Relaxed surfaces of TaWSi4 (P6422)

Miller indices refer to the conventional cell with roughly a = 4.7 Å, c = 13.1 Å. A slab's termination, or an adsorbate's site, needn't be the most stable one. Unless it was free, the lattice is the bulk crystal's, which may come from another functional.

A (0001) slab (12 Si, 3 Ta and 3 W atoms), relaxed in r2SCAN with the first 6 atoms held:
18
Lattice="4.6945 0 0 -2.3473 4.0656 0 0 0 25.7802" pbc="T T F"
Si 3.57 0.65 11.802
W 1.174 2.033 11.802
Si -1.222 3.416 11.802
Si 1.137 0.657 13.978
Ta -1.174 2.033 13.978
Si 1.21 3.409 13.978
Si 1.219 0.675 7.334
Si 1.128 3.391 7.334
W -1.174 2.033 7.65
Ta 2.347 0 9.641
Si 0.021 1.263 9.618
Si 2.326 2.803 9.618
W 2.347 0 16.106
Si -0.01 1.285 16.179
Si 2.358 2.781 16.179
Ta 1.174 2.033 18.256
Si 3.442 0.654 18.401
Si -1.095 3.412 18.401

A (11-22) slab (60 Si, 15 Ta and 15 W atoms), relaxed in r2SCAN:
90
Lattice="8.1312 0 0 0 13.8746 0 0 0 24.5632" pbc="T T F"
Si 4.608 1.597 7.522
Si 7.462 1.708 7.479
Si 0.602 8.506 7.539
Si 3.378 8.627 7.465
Ta 6.067 8.564 7.623
Si 1.588 6.13 7.668
Si 6.684 6.092 7.75
Si 5.587 13.18 7.702
W 2.004 1.68 7.8
Si 2.655 13.031 7.782
Ta 0.042 13.148 7.909
Si 0.623 3.83 7.984
W 4.109 6.248 8.046
Si 3.433 3.745 8.078
Si 4.704 10.623 8.093
Si 7.541 10.638 8.085
Ta 6.056 3.694 8.246
W 2.024 10.596 8.365
Si 7.472 7.783 9.624
Si 3.434 0.858 9.657
W 6.09 0.881 9.743
Ta 2.023 7.787 9.733
Si 0.617 0.849 9.785
Si 4.713 7.807 9.824
Si 2.784 5.342 10.022
Ta 4.109 12.26 9.993
Si 6.836 12.277 9.98
W 0.04 5.334 10.062
Si 5.39 5.37 10.076
Si 1.289 12.306 10.078
Si 4.679 2.963 10.34
Ta 2.012 2.92 10.385
Si 7.466 2.92 10.444
Si 0.608 9.869 10.352
Si 3.4 9.83 10.466
W 6.081 9.845 10.456
Si 4.711 0.038 11.933
W 2.035 0.067 11.913
Si 7.468 0.06 11.877
Si 3.417 7.002 11.882
Ta 6.102 6.996 11.944
Si 0.639 6.976 11.979
Si 1.342 4.555 12.282
W 4.07 4.555 12.282
Si 6.856 4.555 12.282
Si 2.774 11.492 12.282
Si 5.37 11.492 12.282
Ta 8.124 11.492 12.282
Si 0.639 2.133 12.584
Ta 6.102 2.113 12.62
Si 4.711 9.072 12.63
Si 3.417 2.107 12.681
W 2.035 9.043 12.65
Si 7.468 9.049 12.687
Si 7.466 6.189 14.12
W 6.081 13.138 14.107
Si 3.4 13.154 14.097
Si 4.679 6.147 14.223
Ta 2.012 6.19 14.179
Si 0.608 13.115 14.211
Si 5.39 3.739 14.487
W 0.04 3.775 14.501
Si 2.784 3.767 14.542
Si 1.289 10.678 14.485
Ta 4.109 10.724 14.57
Si 6.836 10.707 14.583
Si 4.713 1.302 14.739
Ta 2.023 1.322 14.83
W 6.09 8.229 14.82
Si 0.617 8.26 14.778
Si 7.472 1.327 14.939
Si 3.434 8.251 14.906
W 2.024 12.388 16.198
Ta 6.056 5.415 16.317
W 4.109 2.862 16.517
Si 3.433 5.364 16.485
Si 7.541 12.346 16.478
Si 4.704 12.361 16.471
Si 0.623 5.28 16.579
Ta 0.042 9.835 16.655
Si 6.684 3.017 16.813
W 2.004 7.429 16.763
Si 2.655 9.953 16.781
Ta 6.067 0.546 16.941
Si 1.588 2.98 16.895
Si 5.587 9.803 16.861
Si 0.602 0.603 17.024
Si 4.608 7.513 17.041
Si 3.378 0.482 17.098
Si 7.462 7.401 17.084

A (10-12) slab (36 Si, 9 Ta and 9 W atoms), relaxed in r2SCAN:
54
Lattice="4.6945 0 0 0 15.3812 0 0 0 25.3008" pbc="T T F"
Si 3.484 6.445 7.629
Si 1.277 14.449 7.552
Si 0.046 4.352 8.026
Si 2.354 12.014 8.121
Si 3.392 1.481 8.595
Si 1.104 9.211 8.617
Ta 3.6 14.324 8.626
W 1.177 6.676 8.756
Ta 2.337 3.715 9.137
W 0.017 11.406 9.297
Ta 3.498 8.45 9.749
Si 1.251 13.553 9.811
W 1.158 0.776 9.858
Si 3.584 5.864 9.914
Si 4.683 2.998 10.181
Si 2.347 10.687 10.223
Si 3.463 0.074 10.92
Si 1.127 5.186 10.876
Si 3.456 12.902 10.896
Si 1.101 7.755 10.967
Si 2.353 2.239 11.536
Si 4.685 9.921 11.508
W 3.551 4.44 12.071
Si 3.564 7.067 12.079
Ta 1.184 12.147 12.08
Si 1.228 14.744 12.062
Ta 0.01 1.545 12.65
W 2.335 9.236 12.65
Si 1.228 3.727 13.239
Ta 1.184 6.324 13.221
Si 3.564 11.404 13.222
W 3.551 14.031 13.23
Si 2.353 0.851 13.765
Si 4.685 8.55 13.793
Si 1.101 10.716 14.334
Si 3.463 3.016 14.381
Si 3.456 5.569 14.404
Si 1.127 13.285 14.425
Si 4.683 0.092 15.12
Si 2.347 7.784 15.077
W 1.158 2.313 15.443
Si 3.584 12.607 15.387
Si 1.251 4.918 15.49
Ta 3.498 10.021 15.552
W 0.017 7.065 16.004
Ta 2.337 14.756 16.164
W 1.177 11.795 16.545
Si 3.392 1.609 16.706
Ta 3.6 4.147 16.675
Si 1.104 9.26 16.684
Si 2.354 6.457 17.18
Si 0.046 14.119 17.274
Si 1.277 4.022 17.749
Si 3.484 12.026 17.672

A (11-21) slab (60 Si, 15 Ta and 15 W atoms), relaxed in r2SCAN with the first 36 atoms held:
90
Lattice="8.1312 0 0 4.0656 13.2655 0 0 0 26.1019" pbc="T T F"
W 4.066 5.594 10.915
Si 6.832 5.594 10.915
Si 9.43 5.594 10.915
W 2.033 1.103 11.3
Si 4.715 1.095 11.348
Si 7.482 1.112 11.253
Si 8.788 3.251 11.65
Si 3.409 3.239 11.721
Ta 6.098 3.245 11.685
Ta 4.066 12.02 12.07
Si 6.818 12.02 12.07
Si 9.444 12.02 12.07
Si 7.475 7.535 12.42
Si 4.722 7.522 12.491
Ta 10.164 7.528 12.456
W 6.098 9.67 12.841
Si 8.781 9.679 12.793
Si 3.416 9.662 12.888
Si 2.767 5.179 13.226
Si 5.365 5.179 13.226
W 8.131 5.179 13.226
Si 3.416 0.697 13.563
W 6.098 0.688 13.611
Si 0.65 0.679 13.659
Ta 2.033 2.83 13.996
Si 4.722 2.836 13.96
Si 7.475 2.823 14.031
Si 5.379 11.604 14.381
Ta 8.131 11.604 14.381
Si 10.884 11.604 14.381
Si 3.409 7.12 14.73
Ta 6.098 7.113 14.766
Si 8.788 7.107 14.802
Si 4.715 9.263 15.103
Si 7.482 9.246 15.199
W 10.164 9.255 15.151
Si 6.756 12.719 7.358
Si 9.505 13.026 7.405
Ta 4.055 12.854 7.502
Si 7.46 8.403 7.794
Si 4.645 8.301 7.89
Ta 10.12 8.385 7.942
Si 3.462 10.492 8.124
Si 8.752 10.522 8.123
W 6.083 10.455 8.385
Si 5.624 5.937 8.459
Si 2.594 5.982 8.537
W 8.148 6.126 8.78
Si 3.396 1.545 8.896
Si 0.556 1.569 8.932
W 6.07 1.507 9.168
Si 4.702 3.695 9.16
Si 7.48 3.679 9.262
Ta 2.008 3.664 9.408
Ta 8.12 12.445 9.724
Si 10.902 12.391 9.694
Si 5.34 12.508 9.716
Si 3.401 7.936 10.067
Ta 6.084 7.943 10.155
Si 8.767 7.978 10.242
Si 4.679 10.112 10.454
Si 7.465 10.086 10.558
W 10.15 10.085 10.556
W 4.112 4.797 15.538
Si 9.449 4.762 15.528
Si 6.856 4.804 15.57
W 2.043 0.29 15.893
Si 7.497 0.297 15.85
Si 4.691 0.263 15.962
Si 8.804 2.403 16.207
Ta 6.117 2.422 16.31
Si 3.431 2.453 16.382
Ta 4.053 11.203 16.712
Si 9.488 11.1 16.903
Si 6.758 11.213 16.926
Ta 10.12 6.718 17.043
Si 7.49 6.687 17.204
W 6.053 8.77 17.177
Si 4.682 6.634 17.309
Si 3.402 8.809 17.465
Si 8.659 8.87 17.456
W 8.183 4.246 17.673
Si 2.626 4.427 17.913
W 6.14 0.044 17.976
Si 5.65 4.424 17.996
Si 7.584 13.117 18.211
Si 4.746 13.158 18.254
Ta 2.061 2.002 18.505
Si 4.672 2.088 18.553
Si 7.531 1.996 18.676

A (11-20) slab (60 Si, 15 Ta and 15 W atoms), relaxed in r2SCAN with the first 24 atoms held:
90
Lattice="8.1312 0 0 0 13.0562 0 0 0 26.6364" pbc="T T F"
Ta 0 0 12.145
Si 2.752 0 12.145
Si 5.379 0 12.145
W 0 6.528 12.145
Si 2.767 6.528 12.145
Si 5.365 6.528 12.145
Si 3.416 2.176 13.27
W 6.098 2.176 13.318
Ta 2.033 4.352 13.318
Si 4.722 4.352 13.282
Si 3.409 8.704 13.282
Ta 6.098 8.704 13.318
W 2.033 10.88 13.318
Si 4.715 10.88 13.27
Si 0.65 2.176 13.367
Si 7.475 4.352 13.355
Si 0.657 8.704 13.355
Si 7.482 10.88 13.367
Si 1.313 0 14.492
Ta 4.066 0 14.492
Si 6.818 0 14.492
Si 1.299 6.528 14.492
W 4.066 6.528 14.492
Si 6.832 6.528 14.492
Si 5.414 0.154 7.354
Si 2.717 12.902 7.354
Ta 0 0 7.498
Si 0.617 2.188 8.543
Si 3.445 2.159 8.494
Si 4.686 10.897 8.494
Si 7.514 10.869 8.543
Si 4.731 4.32 8.617
Si 7.546 4.324 8.619
Si 0.586 8.732 8.619
Si 3.4 8.736 8.617
Ta 2.072 4.3 8.726
Ta 6.06 8.757 8.726
W 6.098 2.178 8.792
W 2.033 10.878 8.792
Si 6.713 6.467 9.618
Si 1.418 6.589 9.618
Si 1.287 0.057 9.741
Si 6.845 12.999 9.741
Ta 4.066 0 9.769
W 4.066 6.528 9.831
Si 7.514 2.168 10.893
Si 0.661 4.367 10.89
Si 7.47 8.689 10.89
Si 0.617 10.888 10.893
W 2.052 2.17 10.988
Si 4.726 2.168 11.004
Si 3.423 4.331 11.021
Ta 6.111 4.347 10.979
Ta 2.02 8.71 10.979
Si 4.708 8.725 11.021
Si 3.405 10.888 11.004
W 6.08 10.887 10.988
W 2.042 2.193 15.636
Si 7.529 2.173 15.586
Si 0.678 4.368 15.644
Si 7.453 8.689 15.644
Si 0.602 10.883 15.586
W 6.09 10.863 15.636
Si 4.695 2.163 15.711
Ta 6.125 4.326 15.7
Ta 2.006 8.73 15.7
Si 3.437 10.893 15.711
Si 3.447 4.368 15.787
Si 4.684 8.688 15.787
W 0 6.528 16.814
Ta 0 0 16.859
Si 5.355 6.463 16.868
Si 2.776 6.593 16.868
Si 2.69 0.075 17.077
Si 5.442 12.981 17.077
W 6.172 2.291 17.71
W 1.96 10.765 17.71
Si 0.7 2.227 18.024
Si 3.531 2.161 17.98
Ta 2.101 4.404 17.998
Ta 6.03 8.652 17.998
Si 7.431 10.829 18.024
Si 4.6 10.895 17.98
Si 4.77 4.297 18.242
Si 7.516 4.397 18.205
Si 0.615 8.659 18.205
Si 3.361 8.759 18.242
W 4.066 6.528 18.972
Si 6.818 6.466 19.27
Si 1.314 6.591 19.27

A (10-13) slab (48 Si, 12 Ta and 12 W atoms), relaxed in r2SCAN with the first 30 atoms held:
72
Lattice="4.6945 0 0 2.3473 17.8669 0 0 0 27.3147" pbc="T T F"
Ta 3.521 2.197 11.427
W 4.695 5.175 11.427
Ta 3.521 8.153 11.427
Si 3.57 10.688 11.901
Si 3.472 16.643 11.901
Si 4.695 13.618 11.952
Si 1.137 1.258 12.432
Si 2.347 4.289 12.376
Si 1.21 7.214 12.432
W 5.868 9.743 12.912
Ta 2.347 12.721 12.912
W 5.868 15.699 12.912
Si 3.557 0.362 13.392
Si 4.695 3.287 13.448
Si 3.485 6.317 13.392
Si 3.472 8.799 13.923
Si 4.695 11.825 13.872
Si 3.57 14.755 13.923
W 2.347 2.4 14.398
Ta 1.174 5.378 14.398
Ta 3.521 17.289 14.398
Si 1.222 7.912 14.872
Si 2.347 10.842 14.923
Si 5.82 13.868 14.872
Si 4.695 1.513 15.347
Si 3.557 4.438 15.403
Si 5.832 16.35 15.403
W 3.521 6.968 15.883
Ta 4.695 9.946 15.883
W 3.521 12.924 15.883
Si 3.567 11.818 7.467
Si 3.491 5.841 7.622
Si 4.633 8.856 7.559
Si 3.49 14.143 7.955
Ta 1.151 5.111 8.5
Ta 5.878 10.969 8.45
W 2.355 7.984 8.612
Si 5.848 13.463 8.787
Si 3.561 1.455 8.92
Si 2.329 16.483 8.977
Si 3.536 3.954 9.289
Si 4.697 7.141 9.336
Si 3.544 10.053 9.381
Ta 4.68 15.523 9.851
W 1.181 0.617 10.067
W 3.51 12.531 10.057
Si 1.236 3.133 10.193
Si 5.764 9.147 10.408
Si 2.379 6.041 10.482
Si 2.299 14.66 10.775
Si 5.815 11.611 10.924
Si 5.893 17.559 10.904
Si 1.106 3.537 16.3
Si 2.36 0.483 16.501
Si 3.582 15.423 16.453
Si 2.381 9.068 16.783
Si 1.093 5.998 16.898
Si 5.908 11.991 17.068
Ta 5.904 14.51 17.344
W 2.384 17.5 17.253
Ta 3.523 2.589 17.364
Si 3.527 5.047 17.996
Si 4.666 7.945 18.024
Si 3.509 11.17 18.033
Si 4.687 16.624 18.268
Si 1.113 1.644 18.384
Si 3.596 13.594 18.399
W 1.141 4.142 18.636
W 5.844 9.996 18.679
Ta 2.321 7.149 18.825
Si 3.507 9.341 19.656
Si 4.703 6.155 19.772

A (11-23) slab (60 Si, 15 Ta and 15 W atoms), relaxed in r2SCAN with the first 36 atoms held:
90
Lattice="8.1312 0 0 4.0656 14.8342 0 0 0 24.2716" pbc="T T F"
Si 3.409 3.256 10.624
Ta 6.098 3.273 10.592
Si 8.788 3.291 10.56
W 4.066 5.746 10.592
Si 6.832 5.746 10.592
Si 9.43 5.746 10.592
Si 3.409 8.235 10.56
Ta 6.098 8.218 10.592
Si 8.788 8.201 10.624
W 6.098 0.244 11.625
Si 3.416 0.267 11.582
W 10.164 10.133 11.625
Si 4.715 10.156 11.582
Si 5.379 12.606 11.625
Ta 8.131 12.606 11.625
Si 10.884 12.606 11.625
Si 0.65 0.221 11.668
Si 7.482 10.11 11.668
Si 4.722 2.176 12.626
Si 7.475 7.121 12.626
Si 7.475 2.142 12.69
Ta 2.033 2.159 12.658
Si 2.767 4.631 12.658
Si 5.365 4.631 12.658
W 8.131 4.631 12.658
Ta 2.033 7.104 12.658
Si 4.722 7.087 12.69
Si 8.781 9.042 13.648
Si 11.547 13.987 13.648
Si 3.416 8.996 13.733
W 6.098 9.019 13.691
Ta 4.066 11.491 13.691
Si 6.818 11.491 13.691
Si 9.444 11.491 13.691
Si 8.781 13.941 13.733
W 6.098 13.964 13.691
Si 1.482 0.032 7.403
Si 6.783 0.025 7.374
Si 4.676 12.356 7.388
Si 8.674 2.389 7.516
Si 3.398 2.531 7.486
Si 7.543 12.365 7.522
Ta 4.136 0.072 7.56
W 10.141 12.502 7.701
W 6.056 2.432 7.805
Si 4.695 4.524 8.341
Si 5.64 6.834 8.346
Si 7.489 4.423 8.429
Si 2.596 6.819 8.427
Si 7.494 9.346 8.486
Ta 1.998 4.356 8.563
Si 4.64 9.22 8.555
Ta 10.15 9.324 8.595
W 8.153 6.894 8.692
Si 8.749 11.275 9.425
Si 7.496 1.375 9.524
Si 3.422 11.237 9.486
W 6.073 11.245 9.507
Ta 4.1 13.737 9.528
Si 6.835 13.725 9.494
W 2.026 1.352 9.613
Si 9.389 13.747 9.604
Si 4.696 1.341 9.654
Si 0.65 1.05 14.6
Ta 6.092 1.046 14.695
Si 1.289 3.525 14.703
W 4.068 3.494 14.68
Si 3.425 1.023 14.823
Si 6.796 3.509 14.754
Si 3.435 5.994 14.775
Ta 6.062 5.995 14.803
Si 8.699 5.968 14.852
W 10.143 7.898 15.552
W 10.173 12.916 15.625
Ta 8.171 10.341 15.704
Si 7.444 7.898 15.805
Si 4.586 8.008 15.772
Si 10.787 10.412 15.843
Si 4.717 12.829 15.847
Si 5.59 10.31 15.902
Si 7.538 12.835 15.851
W 8.18 2.311 16.589
Ta 1.965 4.866 16.72
Ta 6.071 14.805 16.663
Si 7.479 4.782 16.768
Si 11.53 14.696 16.813
Si 8.753 14.818 16.793
Si 2.606 2.438 16.928
Si 5.701 2.28 17.024
Si 4.494 4.347 17.1

A (11-21) slab (120 Si, 30 Ta and 30 W atoms), relaxed in r2SCAN:
180
Lattice="8.1312 0 0 0 26.5311 0 0 0 26.4512" pbc="T T F"
Si 2.716 25.973 7.367
Si 5.415 26.281 7.41
Ta 8.121 26.093 7.527
Si 7.551 8.351 7.773
Si 3.373 21.68 7.821
Si 4.693 8.252 7.898
Ta 2.076 8.354 7.947
Si 0.573 21.565 7.927
Ta 6.044 21.655 7.983
Si 4.677 23.793 8.147
Si 0.69 10.46 8.18
Si 3.534 10.504 8.226
Si 7.518 23.75 8.165
Si 1.572 19.245 8.429
W 2.009 23.724 8.422
Si 5.682 5.921 8.453
W 6.154 10.303 8.457
Si 6.661 19.246 8.537
Si 2.666 5.954 8.556
W 0.088 6.109 8.779
W 4.088 19.426 8.782
Si 3.425 1.513 8.867
Si 0.587 1.55 8.919
Si 4.575 14.777 8.947
Si 7.434 14.834 8.957
Si 4.728 3.691 9.116
Si 0.573 17.052 9.072
W 6.092 1.498 9.155
Si 7.514 3.664 9.212
W 1.956 14.895 9.243
Si 3.397 16.974 9.192
Ta 2.039 3.646 9.384
Ta 6.026 16.943 9.373
Si 2.677 12.425 9.475
Si 5.408 12.538 9.493
Ta 8.101 12.428 9.69
Si 6.825 25.645 9.72
Ta 4.046 25.692 9.764
Si 1.268 25.762 9.753
Si 3.458 7.906 10.078
Ta 6.142 7.928 10.143
Si 7.452 21.205 10.102
Ta 2 21.213 10.195
Si 0.695 7.947 10.258
Si 4.69 21.255 10.285
W 2.06 10.059 10.537
Si 4.712 10.081 10.469
Si 0.602 23.377 10.499
Si 7.519 10.054 10.587
Si 3.385 23.348 10.602
W 6.07 23.355 10.608
Si 1.367 5.596 10.924
W 4.155 5.572 10.91
Si 6.894 5.559 10.88
W 0.015 18.856 10.914
Si 2.765 18.854 10.875
Si 5.367 18.889 10.924
Si 7.512 1.096 11.223
Si 3.404 14.376 11.193
W 2.06 1.087 11.321
Si 4.725 1.103 11.322
Si 0.594 14.369 11.315
W 6.058 14.403 11.276
Si 0.657 3.263 11.578
Ta 1.979 16.526 11.594
Si 4.65 16.555 11.556
Si 3.443 3.236 11.669
Ta 6.117 3.25 11.652
Si 7.439 16.528 11.666
Si 1.292 12.024 11.996
Ta 4.048 12.023 11.989
Si 6.798 12.035 11.993
Si 2.751 25.274 12.12
Si 5.348 25.294 12.118
Ta 8.112 25.276 12.125
Si 7.517 7.524 12.428
Si 3.389 20.794 12.446
Ta 2.065 7.53 12.489
Si 4.736 7.501 12.53
Ta 6.075 20.802 12.517
Si 0.612 20.782 12.552
Si 0.677 9.684 12.805
W 6.117 9.652 12.835
Si 3.449 9.666 12.878
W 2.002 22.922 12.883
Si 7.453 22.938 12.921
Si 4.684 22.951 12.854
W 0.045 5.179 13.226
Si 2.835 5.179 13.226
Si 5.446 5.179 13.226
Si 1.325 18.445 13.226
W 4.043 18.445 13.226
Si 6.834 18.445 13.226
Si 7.453 13.952 13.53
Si 0.677 0.674 13.646
Si 3.449 0.692 13.574
W 6.117 0.706 13.616
Si 4.684 13.939 13.597
W 2.002 13.967 13.568
Si 4.736 2.857 13.921
Si 0.612 16.107 13.899
Ta 6.075 16.087 13.934
Ta 2.065 2.828 13.963
Si 7.517 2.834 14.023
Si 3.389 16.095 14.005
Si 2.751 11.616 14.331
Si 5.348 11.596 14.333
Ta 8.112 11.613 14.326
Si 1.292 24.865 14.455
Ta 4.048 24.866 14.462
Si 6.798 24.854 14.458
Si 3.443 7.122 14.783
Ta 6.117 7.108 14.799
Si 7.439 20.361 14.785
Si 0.657 7.095 14.873
Si 4.65 20.334 14.895
Ta 1.979 20.363 14.858
W 2.06 9.271 15.13
Si 4.725 9.255 15.13
Si 0.594 22.52 15.136
Si 7.512 9.263 15.229
W 6.058 22.487 15.175
Si 3.404 22.513 15.258
Si 1.367 4.762 15.527
W 4.155 4.786 15.541
W 0.015 18.034 15.538
Si 5.367 18 15.527
Si 6.894 4.799 15.571
Si 2.765 18.035 15.576
Si 3.385 13.541 15.849
W 6.07 13.535 15.843
W 2.06 0.299 15.914
Si 7.519 0.304 15.864
Si 4.712 0.278 15.982
Si 0.602 13.512 15.952
Si 0.695 2.411 16.193
Si 4.69 15.635 16.166
Ta 6.142 2.43 16.308
Ta 2 15.676 16.256
Si 7.452 15.684 16.349
Si 3.458 2.452 16.374
Si 1.268 11.127 16.698
Ta 4.046 11.197 16.687
Si 6.825 11.244 16.732
Ta 8.101 24.462 16.761
Si 5.408 24.352 16.958
Si 2.677 24.464 16.976
Ta 2.039 6.712 17.068
Ta 6.026 19.947 17.078
Si 7.514 6.695 17.239
W 1.956 21.994 17.208
Si 4.728 6.667 17.335
W 6.092 8.86 17.296
Si 3.397 19.916 17.259
Si 0.573 19.837 17.379
Si 0.587 8.808 17.533
Si 4.575 22.113 17.504
Si 7.434 22.055 17.494
Si 3.425 8.845 17.584
W 0.088 4.249 17.672
W 4.088 17.463 17.669
Si 2.666 4.404 17.895
Si 6.661 17.643 17.915
W 6.154 0.055 17.995
Si 5.682 4.437 17.998
W 2.009 13.165 18.029
Si 1.572 17.644 18.023
Si 3.534 26.386 18.225
Si 4.677 13.096 18.305
Si 7.518 13.139 18.286
Si 0.69 26.43 18.271
Ta 2.076 2.004 18.504
Ta 6.044 15.234 18.468
Si 0.573 15.325 18.524
Si 4.693 2.106 18.553
Si 3.373 15.209 18.631
Si 7.551 2.007 18.678
Ta 8.121 10.797 18.924
Si 5.415 10.608 19.041
Si 2.716 10.916 19.084

A (11-20) slab (120 Si, 30 Ta and 30 W atoms), relaxed in r2SCAN:
180
Lattice="8.1312 0 0 0 26.1124 0 0 0 26.6364" pbc="T T F"
Si 5.372 0.174 7.383
Si 5.397 6.399 7.393
Si 2.786 6.588 7.389
Si 2.702 25.996 7.382
Ta 8.097 0.035 7.545
W 0.035 6.501 7.684
Si 7.44 4.278 8.43
Si 3.483 8.645 8.441
Si 0.754 8.731 8.39
Si 3.4 2.184 8.507
Si 4.731 4.342 8.477
Si 4.646 23.984 8.514
Si 0.582 2.215 8.608
Ta 6.208 8.611 8.642
Si 4.813 10.797 8.586
Si 7.633 10.855 8.636
Si 0.554 15.181 8.587
Si 3.406 15.251 8.576
Si 4.68 17.409 8.59
Si 7.523 17.382 8.617
Si 0.54 21.825 8.612
Si 3.363 21.828 8.607
Si 7.47 23.956 8.561
Ta 2.007 4.396 8.66
Ta 2.007 17.36 8.692
Ta 6.021 21.84 8.717
W 6.07 2.167 8.835
W 1.993 23.962 8.811
W 2.143 10.747 8.907
W 6.056 15.329 8.856
Si 6.793 12.957 9.495
Si 1.397 13.105 9.537
Si 6.692 19.55 9.61
Si 1.376 19.663 9.591
Ta 4.105 13.033 9.728
Ta 4.031 0.018 9.809
Si 1.258 0.074 9.787
Si 6.878 6.44 9.797
W 4.108 6.519 9.843
Si 1.325 6.576 9.791
W 4.023 19.602 9.795
Si 6.818 26.067 9.793
Si 7.502 2.17 10.931
Si 0.646 4.362 10.881
Si 7.558 8.665 10.855
Si 0.672 10.864 10.9
Si 7.5 15.229 10.881
Si 0.632 17.424 10.865
Ta 6.088 17.408 10.941
Si 7.431 21.774 10.881
Si 0.579 23.969 10.918
W 2.044 2.167 11.032
Si 4.696 2.185 11.034
Si 3.415 4.35 11.003
Ta 6.101 4.342 11.005
Ta 2.101 8.708 10.955
Si 4.788 8.672 10.995
W 6.15 10.846 10.973
Si 3.507 10.862 11.027
W 2.039 15.244 10.954
Si 4.703 15.235 11.001
Si 3.396 17.403 10.993
Ta 1.976 21.79 10.965
Si 4.67 21.801 11.005
Si 3.373 23.957 11.024
W 6.044 23.96 11.026
Si 5.408 13.045 12.065
Ta 0.028 13.055 12.062
Si 2.784 13.052 12.068
Si 2.718 19.593 12.076
Si 5.337 19.599 12.081
W 8.096 19.592 12.089
Si 2.738 -0.002 12.201
Si 5.338 0.02 12.197
Ta 8.1 0.005 12.208
W 0.042 6.526 12.204
Si 2.789 6.52 12.18
Si 5.409 6.526 12.183
Si 3.412 15.228 13.247
Si 4.694 17.422 13.245
Si 3.42 2.171 13.315
Ta 2.038 4.352 13.343
Si 4.705 4.36 13.282
Si 3.487 8.705 13.265
Ta 6.152 8.71 13.315
W 2.082 10.858 13.308
Si 4.772 10.887 13.268
Si 7.535 10.889 13.333
Si 0.646 15.227 13.321
W 6.097 15.256 13.279
Ta 2.028 17.409 13.293
Si 3.376 21.751 13.261
Ta 6.045 21.766 13.322
W 1.984 23.915 13.329
Si 4.662 23.945 13.303
Si 0.654 2.172 13.389
W 6.1 2.2 13.358
Si 7.503 4.366 13.392
Si 0.689 8.695 13.376
Si 7.492 17.416 13.354
Si 0.579 21.761 13.372
Si 7.425 23.943 13.368
Si 1.328 13.054 14.435
Ta 4.097 13.062 14.429
Si 6.859 13.076 14.439
W 4.024 19.582 14.432
W 4.101 6.536 14.548
Si 1.277 19.577 14.456
Si 6.788 19.582 14.453
Ta 4.037 -0.001 14.574
Si 1.348 6.536 14.56
Si 6.859 6.543 14.556
Si 1.282 26.109 14.569
Si 6.789 26.102 14.571
Si 7.494 2.179 15.635
Si 0.669 4.346 15.643
Si 7.527 8.745 15.631
Si 0.693 10.901 15.612
W 6.153 10.903 15.61
W 2.022 15.224 15.604
Si 7.501 15.241 15.602
Si 0.651 17.406 15.634
Ta 6.095 17.398 15.631
Si 7.409 21.728 15.641
Si 0.559 23.919 15.609
W 2.026 2.188 15.682
Ta 6.109 4.351 15.695
Ta 2.09 8.734 15.671
Si 3.486 10.912 15.719
Si 4.695 15.227 15.705
Ta 1.965 21.765 15.681
Si 3.393 23.92 15.736
W 6.047 23.902 15.663
Si 4.697 2.173 15.755
Si 3.434 4.368 15.772
Si 4.766 8.718 15.756
Si 3.419 17.419 15.756
Si 4.639 21.721 15.781
W 0.043 6.546 16.841
Si 5.379 13.01 16.843
Ta 0.035 13.075 16.827
Si 2.807 13.131 16.849
Si 5.318 19.496 16.84
Si 2.741 19.633 16.846
W 8.089 19.575 16.793
Ta 8.091 26.09 16.908
Si 5.505 6.494 17.026
Si 2.69 6.607 17.045
Si 2.668 0.049 17.099
Si 5.404 26.013 17.142
W 1.922 23.803 17.729
W 6.141 2.272 17.78
W 2.073 10.906 17.825
W 6.126 15.223 17.801
Ta 2.059 4.304 17.944
Ta 6.176 8.784 17.92
Si 3.512 2.125 18.049
Si 4.674 4.326 18.019
Si 7.516 4.353 18.046
Si 0.702 8.772 18.03
Si 3.525 8.769 18.024
Si 3.484 15.271 18.028
Ta 2.059 17.452 17.976
Ta 5.989 21.667 17.995
Si 4.564 23.912 18.001
Si 7.384 23.854 18.05
Si 0.659 2.195 18.06
Si 4.727 10.9 18.076
Si 7.551 10.927 18.123
Si 0.666 15.24 18.129
Si 4.756 17.334 18.206
Si 7.466 17.398 18.159
Si 0.582 21.701 18.195
Si 3.312 21.787 18.246
W 4.031 19.557 18.952
Ta 4.1 13.091 19.092
Si 6.8 19.455 19.243
Si 1.279 19.644 19.248
Si 1.364 12.94 19.255
Si 6.825 13.231 19.253
